Relaxed surfaces of CaCO3 (Pmmn)

Miller indices refer to the conventional cell with roughly a = 4.8 Å, b = 5.0 Å, c = 4.5 Å. A slab's termination, or an adsorbate's site, needn't be the most stable one. Unless it was free, the lattice is the bulk crystal's, which may come from another functional.

A (111) slab (8 C, 8 Ca and 24 O atoms), relaxed in r2SCAN with the first 16 atoms held:
40
Lattice="6.5386 0 0 -2.8251 5.9326 0 0 0 25.1145" pbc="T T F"
Ca -1.143 2.744 10.903
O 2.454 5.736 10.942
C 1.789 2.955 11.227
C 3.701 5.887 11.174
Ca 2.92 0.165 11.498
O 3.036 3.106 11.459
O 0.937 3.489 12.046
O 0.431 0.608 12.177
O -1.48 4.07 12.937
O 4.554 1.189 13.069
Ca 2.571 4.512 13.617
O 2.454 1.571 13.656
C 3.701 1.723 13.888
C -1.036 4.724 13.941
Ca 0.094 1.934 14.212
O 0.211 4.875 14.173
O 3.629 1.462 7.199
O 0.812 3.784 7.687
O -1.054 5.082 7.704
Ca 1.414 1.484 7.965
O 5.638 1.05 8.137
C 4.508 1.715 8.058
C 0.049 4.701 8.209
Ca 2.857 4.69 8.764
O 4.286 2.644 8.949
O 0.512 5.256 9.3
O 1.351 2.308 10.205
O -1.988 5.312 10.389
O -1.885 5.298 14.725
O 4.139 2.369 14.909
O 2.153 5.354 15.814
O 1.204 2.033 16.166
Ca -0.192 5.92 16.35
C 2.616 5.909 16.906
O -0.148 3.628 16.978
C 0.982 2.963 17.057
Ca 4.076 3.194 17.15
O 4.678 0.894 17.427
O 3.719 5.528 17.411
O 1.861 3.215 17.916

A (102) slab (12 C, 12 Ca and 36 O atoms), relaxed in r2SCAN with the first 26 atoms held:
60
Lattice="4.9276 0 0 0 10.83 0 0 0 26.9761" pbc="T T F"
O 0.11 2.045 11.487
O 2.354 2.045 11.487
O 2.574 4.778 11.544
O 4.817 4.778 11.544
Ca 1.232 10.154 11.455
Ca 3.696 7.499 11.576
O 3.696 10.288 11.766
C 1.232 2.287 12.047
C 3.696 10.803 12.956
O 1.232 2.802 13.238
Ca 1.232 5.592 13.428
O 2.574 0.215 13.517
O 4.817 0.215 13.517
Ca 3.696 2.937 13.549
O 0.11 8.313 13.459
O 2.354 8.313 13.459
O 3.696 5.726 13.738
C 1.232 8.555 14.02
C 3.696 6.241 14.929
O 1.232 9.07 15.21
Ca 1.232 1.03 15.4
O 0.11 3.751 15.432
O 2.354 3.751 15.432
O 2.574 6.483 15.489
O 4.817 6.483 15.489
Ca 3.696 9.204 15.521
O 2.008 1.098 6.844
Ca 0.963 9.955 7.442
O 3.342 9.297 7.533
C 1.269 1.708 7.665
O 0.072 1.262 7.881
O 1.714 2.69 8.389
C 3.447 9.739 8.724
O 4.572 9.728 9.337
O 2.399 10.302 9.287
Ca 1.262 4.585 9.515
O 2.371 6.767 9.537
Ca 3.561 1.667 9.571
O 0.145 6.714 9.577
O 3.713 4.053 9.775
C 1.255 7.153 10.006
C 3.702 4.54 10.962
O 1.263 7.912 11.074
O 3.665 0.616 15.902
C 1.225 3.988 16.014
C 3.673 1.375 16.97
O 1.215 4.475 17.201
O 2.557 1.762 17.439
O 4.783 1.814 17.399
Ca 1.367 6.861 17.405
Ca 3.666 3.943 17.461
O 0.355 9.631 17.639
O 2.529 9.056 17.689
C 1.481 9.62 18.252
O 3.213 5.839 18.587
O 4.856 7.267 19.095
C 3.659 6.821 19.311
O 1.586 10.061 19.443
Ca 3.964 9.404 19.535
O 2.919 7.43 20.132

A (201) slab (10 C, 10 Ca and 30 O atoms), relaxed in r2SCAN with the first 18 atoms held:
50
Lattice="4.9276 0 0 0 9.9294 0 0 0 25.3052" pbc="T T F"
O 2.574 6.068 10.786
O 4.817 6.068 10.786
O 1.232 1.77 11.172
Ca 3.696 2.063 11.341
Ca 1.232 7.844 11.813
O 3.696 8.137 11.982
O 0.11 3.839 12.368
O 2.354 3.839 12.368
C 3.696 9.26 12.632
C 1.232 4.368 12.674
O 2.574 9.789 12.937
O 4.817 9.789 12.937
O 1.232 5.491 13.323
Ca 3.696 5.784 13.492
Ca 1.232 1.635 13.964
O 3.696 1.928 14.134
O 0.11 7.56 14.519
O 2.354 7.56 14.519
O 3.696 0.908 7.397
Ca 1.232 0.955 7.646
O 1.232 8.662 7.615
C 3.696 2.193 7.769
O 2.571 2.761 7.935
O 4.82 2.761 7.935
C 1.232 7.379 7.885
O 0.123 6.782 8.054
O 2.34 6.782 8.054
Ca 3.696 8.64 8.61
Ca 1.232 4.785 9.181
O 3.696 4.391 9.869
O 0.116 0.28 9.95
O 2.347 0.28 9.95
C 1.232 0.761 10.383
C 3.696 5.521 10.486
C 1.232 8.107 14.819
C 3.696 2.937 14.922
O 2.58 3.419 15.355
O 4.811 3.419 15.355
O 1.232 9.237 15.436
Ca 3.696 8.843 16.124
Ca 1.232 4.988 16.695
O 2.587 6.845 17.252
O 4.804 6.845 17.252
O 0.107 0.937 17.371
O 2.356 0.937 17.371
C 3.696 6.249 17.42
C 1.232 1.505 17.536
Ca 3.696 2.743 17.66
O 3.696 4.966 17.69
O 1.232 2.79 17.908
